Relaxed structures from a DFT study of Ru(hfac)2 adsorbed on Ru(0001)

They can include metastable forms and reference structures, such as a clean host or a free molecule. Learned potentials proposed many of the starting structures, and made any amorphous part.

A slab (C10F12H2O4Ru101), relaxed in rev-vdW-DF2 with the first 50 atoms held:
129
Lattice="13.5531 0 0 -6.7765 11.7373 0 0 0 25" pbc="T T F"
Ru 0 1.565 6
Ru 2.711 1.565 6
Ru 5.421 1.565 6
Ru 8.132 1.565 6
Ru 10.842 1.565 6
Ru -1.355 3.912 6
Ru 1.355 3.912 6
Ru 4.066 3.912 6
Ru 6.777 3.912 6
Ru 9.487 3.912 6
Ru -2.711 6.26 6
Ru 0 6.26 6
Ru 2.711 6.26 6
Ru 5.421 6.26 6
Ru 8.132 6.26 6
Ru -4.066 8.607 6
Ru -1.355 8.607 6
Ru 1.355 8.607 6
Ru 4.066 8.607 6
Ru 6.776 8.607 6
Ru -5.421 10.955 6
Ru -2.711 10.955 6
Ru 0 10.955 6
Ru 2.711 10.955 6
Ru 5.421 10.955 6
Ru 1.355 0.782 8.138
Ru 4.066 0.782 8.138
Ru 6.777 0.782 8.138
Ru 9.487 0.782 8.138
Ru 12.198 0.782 8.138
Ru 0 3.13 8.138
Ru 2.711 3.13 8.138
Ru 5.421 3.13 8.138
Ru 8.132 3.13 8.138
Ru 10.843 3.13 8.138
Ru -1.355 5.477 8.138
Ru 1.355 5.477 8.138
Ru 4.066 5.477 8.138
Ru 6.777 5.477 8.138
Ru 9.487 5.477 8.138
Ru -2.711 7.825 8.138
Ru 0 7.825 8.138
Ru 2.711 7.825 8.138
Ru 5.421 7.825 8.138
Ru 8.132 7.825 8.138
Ru -4.066 10.172 8.138
Ru -1.355 10.172 8.138
Ru 1.355 10.172 8.138
Ru 4.066 10.172 8.138
Ru 6.777 10.172 8.138
Ru 1.332 8.636 10.226
Ru -0.001 1.565 10.28
Ru 2.714 1.56 10.274
Ru 5.423 1.564 10.262
Ru 8.129 1.564 10.278
Ru 10.842 1.556 10.27
Ru -1.359 3.914 10.275
Ru 1.351 3.91 10.288
Ru 4.062 3.895 10.27
Ru 6.771 3.904 10.278
Ru 9.487 3.913 10.278
Ru 2.715 6.239 10.258
Ru -2.702 6.253 10.279
Ru 0.009 6.256 10.3
Ru 5.446 6.269 10.272
Ru 8.148 6.26 10.284
Ru -4.065 8.602 10.276
Ru -1.359 8.601 10.287
Ru 4.068 8.616 10.278
Ru 6.784 8.611 10.28
Ru -2.71 10.948 10.289
Ru -5.415 10.954 10.287
Ru 0.002 10.955 10.27
Ru 2.718 10.967 10.258
Ru 5.425 10.952 10.279
Ru 4.077 0.747 12.327
Ru 1.357 0.756 12.33
Ru 6.781 0.785 12.341
Ru 9.476 0.815 12.334
Ru 12.188 0.791 12.33
Ru -0.053 3.103 12.337
Ru 8.147 3.117 12.338
Ru 10.823 3.12 12.332
Ru -1.367 5.474 12.335
Ru 4.199 5.482 12.335
Ru 6.839 5.49 12.328
Ru 9.516 5.469 12.343
Ru -2.713 7.818 12.341
Ru 2.643 7.827 12.262
Ru 8.154 7.816 12.335
Ru -4.042 10.166 12.338
Ru -1.371 10.176 12.335
Ru 6.813 10.184 12.339
Ru 5.414 3.153 12.411
Ru 1.362 5.43 12.415
Ru -0.016 7.826 12.352
Ru 5.426 7.835 12.367
Ru 1.365 10.179 12.38
Ru 2.668 3.051 12.475
Ru 4.101 10.165 12.454
O 1.683 7.984 14.189
O 4.763 5.231 14.311
C 4.824 3.82 14.42
Ru 3.188 6.539 14.382
C 1.753 9.392 14.365
C 3.524 3.133 14.513
C 2.195 3.692 14.523
O 1.825 5.03 14.511
O 4.657 8.004 14.452
C 4.385 9.36 14.496
C 3.09 9.99 14.494
F -0.107 3.163 14.935
F 6.706 9.819 14.948
H 3.59 2.14 14.969
H 3.071 10.973 14.971
F -0.464 9.356 15.28
F 1.368 1.602 15.382
C 1.179 2.942 15.376
F 7 4.034 15.399
C 5.423 10.035 15.393
C 0.803 9.791 15.492
F 5.263 11.375 15.48
C 5.779 3.473 15.56
F 5.946 2.133 15.677
F 0.758 11.134 15.658
F 5.368 9.534 16.644
F 1.217 3.366 16.654
F 1.207 9.251 16.675
F 5.294 3.923 16.751

A slab (C10F12H2O4Ru101), relaxed in rev-vdW-DF2 with the first 50 atoms held:
129
Lattice="13.5531 0 0 -6.7765 11.7373 0 0 0 25" pbc="T T F"
Ru 0 1.565 6
Ru 2.711 1.565 6
Ru 5.421 1.565 6
Ru 8.132 1.565 6
Ru 10.842 1.565 6
Ru -1.355 3.912 6
Ru 1.355 3.912 6
Ru 4.066 3.912 6
Ru 6.777 3.912 6
Ru 9.487 3.912 6
Ru -2.711 6.26 6
Ru 0 6.26 6
Ru 2.711 6.26 6
Ru 5.421 6.26 6
Ru 8.132 6.26 6
Ru -4.066 8.607 6
Ru -1.355 8.607 6
Ru 1.355 8.607 6
Ru 4.066 8.607 6
Ru 6.776 8.607 6
Ru -5.421 10.955 6
Ru -2.711 10.955 6
Ru 0 10.955 6
Ru 2.711 10.955 6
Ru 5.421 10.955 6
Ru 1.355 0.782 8.138
Ru 4.066 0.782 8.138
Ru 6.777 0.782 8.138
Ru 9.487 0.782 8.138
Ru 12.198 0.782 8.138
Ru 0 3.13 8.138
Ru 2.711 3.13 8.138
Ru 5.421 3.13 8.138
Ru 8.132 3.13 8.138
Ru 10.843 3.13 8.138
Ru -1.355 5.477 8.138
Ru 1.355 5.477 8.138
Ru 4.066 5.477 8.138
Ru 6.777 5.477 8.138
Ru 9.487 5.477 8.138
Ru -2.711 7.825 8.138
Ru 0 7.825 8.138
Ru 2.711 7.825 8.138
Ru 5.421 7.825 8.138
Ru 8.132 7.825 8.138
Ru -4.066 10.172 8.138
Ru -1.355 10.172 8.138
Ru 1.355 10.172 8.138
Ru 4.066 10.172 8.138
Ru 6.777 10.172 8.138
Ru -5.445 10.983 10.226
Ru 0.002 1.566 10.27
Ru 2.719 1.578 10.258
Ru 5.425 1.562 10.279
Ru 8.138 1.564 10.287
Ru 10.843 1.559 10.289
Ru -1.354 3.912 10.262
Ru 1.353 3.911 10.278
Ru 4.066 3.904 10.27
Ru 6.776 3.912 10.28
Ru 9.49 3.907 10.274
Ru -2.714 6.242 10.27
Ru -0.005 6.251 10.278
Ru 2.71 6.261 10.278
Ru 5.418 6.262 10.275
Ru 8.128 6.258 10.288
Ru -4.062 8.586 10.258
Ru -1.33 8.616 10.272
Ru 1.372 8.608 10.284
Ru 4.074 8.6 10.279
Ru 6.786 8.604 10.3
Ru 2.712 10.95 10.276
Ru 5.418 10.949 10.287
Ru -2.709 10.964 10.278
Ru 0.007 10.959 10.28
Ru 6.813 0.794 12.339
Ru 9.512 0.777 12.338
Ru 12.182 0.786 12.335
Ru 0.005 3.132 12.341
Ru 5.411 3.138 12.33
Ru 8.133 3.104 12.33
Ru 10.854 3.095 12.327
Ru 2.7 3.163 12.334
Ru 1.37 5.465 12.338
Ru 4.046 5.468 12.332
Ru 6.724 5.451 12.337
Ru -2.577 7.83 12.335
Ru 0.063 7.837 12.329
Ru 2.74 7.817 12.343
Ru 5.41 7.822 12.336
Ru -4.134 10.176 12.262
Ru 1.377 10.164 12.335
Ru 4.063 10.165 12.341
Ru 1.365 0.79 12.379
Ru -1.362 5.501 12.41
Ru 8.139 7.778 12.416
Ru -1.35 10.183 12.367
Ru 6.761 10.175 12.352
Ru 4.101 0.776 12.455
Ru 9.445 5.399 12.475
O -5.091 10.335 14.19
O -2.012 7.579 14.312
C 1.756 0.006 14.364
C -1.951 6.168 14.419
Ru -3.588 8.887 14.382
C 3.095 0.603 14.495
C 10.303 5.48 14.512
C 8.973 6.04 14.523
O 8.603 7.377 14.513
O -2.119 10.351 14.45
C -2.388 11.707 14.497
F 6.711 0.426 14.947
F 6.672 5.509 14.937
H 3.077 1.585 14.972
H 10.369 4.487 14.967
F 6.315 11.717 15.277
C 5.428 0.642 15.393
F 8.147 3.947 15.378
C 7.958 5.287 15.376
F 0.226 6.381 15.398
C 0.807 0.409 15.49
F 5.269 1.982 15.484
C -0.995 5.821 15.559
F 0.767 1.752 15.656
F -0.83 4.48 15.676
F 5.373 0.138 16.643
F 7.997 5.707 16.656
F -5.569 11.604 16.674
F -1.481 6.271 16.75

A slab (C10F12H2O4Ru101), relaxed in rev-vdW-DF2 with the first 50 atoms held:
129
Lattice="13.5531 0 0 -6.7765 11.7373 0 0 0 25" pbc="T T F"
Ru 0 1.565 6
Ru 2.711 1.565 6
Ru 5.421 1.565 6
Ru 8.132 1.565 6
Ru 10.842 1.565 6
Ru -1.355 3.912 6
Ru 1.355 3.912 6
Ru 4.066 3.912 6
Ru 6.777 3.912 6
Ru 9.487 3.912 6
Ru -2.711 6.26 6
Ru 0 6.26 6
Ru 2.711 6.26 6
Ru 5.421 6.26 6
Ru 8.132 6.26 6
Ru -4.066 8.607 6
Ru -1.355 8.607 6
Ru 1.355 8.607 6
Ru 4.066 8.607 6
Ru 6.776 8.607 6
Ru -5.421 10.955 6
Ru -2.711 10.955 6
Ru 0 10.955 6
Ru 2.711 10.955 6
Ru 5.421 10.955 6
Ru 1.355 0.782 8.138
Ru 4.066 0.782 8.138
Ru 6.777 0.782 8.138
Ru 9.487 0.782 8.138
Ru 12.198 0.782 8.138
Ru 0 3.13 8.138
Ru 2.711 3.13 8.138
Ru 5.421 3.13 8.138
Ru 8.132 3.13 8.138
Ru 10.843 3.13 8.138
Ru -1.355 5.477 8.138
Ru 1.355 5.477 8.138
Ru 4.066 5.477 8.138
Ru 6.777 5.477 8.138
Ru 9.487 5.477 8.138
Ru -2.711 7.825 8.138
Ru 0 7.825 8.138
Ru 2.711 7.825 8.138
Ru 5.421 7.825 8.138
Ru 8.132 7.825 8.138
Ru -4.066 10.172 8.138
Ru -1.355 10.172 8.138
Ru 1.355 10.172 8.138
Ru 4.066 10.172 8.138
Ru 6.777 10.172 8.138
Ru -0.002 1.562 10.276
Ru 2.691 1.572 10.271
Ru 5.406 1.558 10.262
Ru 8.137 1.564 10.261
Ru 10.845 1.567 10.279
Ru -1.363 3.913 10.277
Ru 1.363 3.916 10.28
Ru 4.057 3.912 10.267
Ru 6.777 3.917 10.261
Ru 9.493 3.916 10.273
Ru -2.714 6.255 10.277
Ru 0 6.261 10.289
Ru 2.718 6.259 10.267
Ru 5.408 6.255 10.282
Ru 8.134 6.261 10.278
Ru -4.069 8.609 10.276
Ru -1.349 8.614 10.28
Ru 1.359 8.617 10.267
Ru 4.062 8.606 10.273
Ru 6.775 8.604 10.279
Ru -2.716 10.936 10.27
Ru -0.005 10.946 10.267
Ru 2.7 10.945 10.283
Ru -5.426 10.953 10.285
Ru 5.419 10.956 10.279
Ru 4.007 0.749 12.325
Ru 1.352 0.753 12.334
Ru 6.815 0.801 12.338
Ru 9.525 0.808 12.327
Ru 12.195 0.777 12.333
Ru -0.036 3.125 12.336
Ru 10.833 3.134 12.338
Ru 5.46 3.152 12.342
Ru 8.182 3.157 12.316
Ru -1.355 5.478 12.325
Ru 1.338 5.501 12.328
Ru 6.821 5.494 12.326
Ru 9.487 5.467 12.337
Ru -2.732 7.795 12.335
Ru 0.014 7.8 12.329
Ru 2.723 7.83 12.337
Ru 5.411 7.837 12.339
Ru 8.127 7.824 12.334
Ru -4.092 10.187 12.333
Ru 4.076 10.157 12.339
Ru 6.759 10.162 12.341
Ru 4.133 5.449 12.432
Ru 1.363 10.242 12.43
Ru 2.614 3.132 12.461
Ru -1.398 10.091 12.461
O 7.074 0.59 14.347
O 5.403 3.491 14.349
C 3.037 4.19 14.401
C 4.466 4.541 14.427
C -0.283 9.931 14.406
C 0.739 10.99 14.426
Ru 5.084 1.377 14.482
C 2.543 2.855 14.712
H 2.362 5.005 14.706
H 0.083 8.938 14.711
C -1.685 10.174 14.714
F 0.258 3.617 14.96
F -2.175 7.815 14.957
O 3.313 1.859 15.126
O -2.164 11.339 15.124
F 9.574 0.029 15.354
F 0.697 1.523 15.438
F 6.166 5.936 15.359
F -3.768 9.245 15.426
C 1.213 2.766 15.466
C 4.898 5.489 15.539
C -2.434 9.068 15.463
C 1.776 10.893 15.537
F 4.082 6.567 15.627
F 2.302 9.646 15.626
F 4.868 4.86 16.743
F 1.219 11.183 16.741
F 1.381 3.114 16.76
F -2.057 9.038 16.758

A slab (C10F12H2O4Ru101), relaxed in rev-vdW-DF2 with the first 50 atoms held:
129
Lattice="13.5531 0 0 -6.7765 11.7373 0 0 0 25" pbc="T T F"
Ru 0 1.565 6
Ru 2.711 1.565 6
Ru 5.421 1.565 6
Ru 8.132 1.565 6
Ru 10.842 1.565 6
Ru -1.355 3.912 6
Ru 1.355 3.912 6
Ru 4.066 3.912 6
Ru 6.777 3.912 6
Ru 9.487 3.912 6
Ru -2.711 6.26 6
Ru 0 6.26 6
Ru 2.711 6.26 6
Ru 5.421 6.26 6
Ru 8.132 6.26 6
Ru -4.066 8.607 6
Ru -1.355 8.607 6
Ru 1.355 8.607 6
Ru 4.066 8.607 6
Ru 6.776 8.607 6
Ru -5.421 10.955 6
Ru -2.711 10.955 6
Ru 0 10.955 6
Ru 2.711 10.955 6
Ru 5.421 10.955 6
Ru 1.355 0.782 8.138
Ru 4.066 0.782 8.138
Ru 6.777 0.782 8.138
Ru 9.487 0.782 8.138
Ru 12.198 0.782 8.138
Ru 0 3.13 8.138
Ru 2.711 3.13 8.138
Ru 5.421 3.13 8.138
Ru 8.132 3.13 8.138
Ru 10.843 3.13 8.138
Ru -1.355 5.477 8.138
Ru 1.355 5.477 8.138
Ru 4.066 5.477 8.138
Ru 6.777 5.477 8.138
Ru 9.487 5.477 8.138
Ru -2.711 7.825 8.138
Ru 0 7.825 8.138
Ru 2.711 7.825 8.138
Ru 5.421 7.825 8.138
Ru 8.132 7.825 8.138
Ru -4.066 10.172 8.138
Ru -1.355 10.172 8.138
Ru 1.355 10.172 8.138
Ru 4.066 10.172 8.138
Ru 6.777 10.172 8.138
Ru 1.319 3.919 10.226
Ru 5.426 1.539 10.272
Ru -0.007 1.552 10.258
Ru 2.704 1.558 10.278
Ru 8.137 1.574 10.278
Ru 10.842 1.568 10.278
Ru -1.355 3.911 10.27
Ru 4.086 3.92 10.258
Ru 6.79 3.925 10.271
Ru 9.488 3.911 10.262
Ru -2.705 6.263 10.289
Ru 0.003 6.266 10.287
Ru 2.718 6.253 10.301
Ru 5.421 6.264 10.287
Ru 8.138 6.26 10.273
Ru -4.062 8.603 10.287
Ru -1.351 8.609 10.276
Ru 1.366 8.604 10.279
Ru 4.063 8.61 10.275
Ru 6.777 8.608 10.28
Ru -2.711 10.947 10.28
Ru 0.008 10.94 10.284
Ru -5.417 10.953 10.279
Ru 2.71 10.955 10.279
Ru 5.428 10.96 10.27
Ru 6.797 0.722 12.328
Ru 9.505 0.776 12.338
Ru 12.164 0.776 12.334
Ru 5.484 3.012 12.335
Ru 10.842 3.125 12.341
Ru 2.674 3.187 12.26
Ru -1.367 5.489 12.335
Ru 9.524 5.486 12.327
Ru -2.694 7.807 12.338
Ru 0.004 7.831 12.341
Ru 2.707 7.837 12.336
Ru 8.155 7.837 12.33
Ru 5.418 7.884 12.337
Ru -4.058 10.136 12.339
Ru -1.337 10.158 12.335
Ru 1.377 10.152 12.343
Ru 4.064 10.195 12.332
Ru 6.764 10.177 12.33
Ru 4.06 0.773 12.367
Ru -0.001 3.118 12.379
Ru 8.108 3.125 12.41
Ru 1.346 5.49 12.352
Ru 4.111 5.496 12.416
Ru 1.379 0.756 12.455
Ru 6.824 5.555 12.476
O 2.055 3.94 14.189
O 5.982 2.652 14.312
O 3.528 1.359 14.449
C 0.872 3.174 14.364
C 7.235 3.304 14.421
Ru 4.062 3.363 14.381
C 2.219 0.913 14.496
C 1.024 1.717 14.495
C 7.182 4.773 14.514
O 4.689 5.297 14.513
C 6.032 5.645 14.525
F 5.34 7.903 14.938
F -3.788 10.413 14.949
H 0.165 1.242 14.975
H 8.074 5.212 14.971
F -0.211 5.109 15.278
F 8.134 1.311 15.4
C 6.176 6.9 15.377
F 7.43 7.407 15.379
C -4.619 11.414 15.393
C 0.05 3.796 15.492
F -5.858 10.879 15.481
C 8.014 2.649 15.561
F -1.134 3.16 15.66
F 9.259 3.171 15.675
F -4.213 11.714 16.644
F 0.721 3.72 16.674
F 5.832 6.655 16.657
F 7.384 2.848 16.753
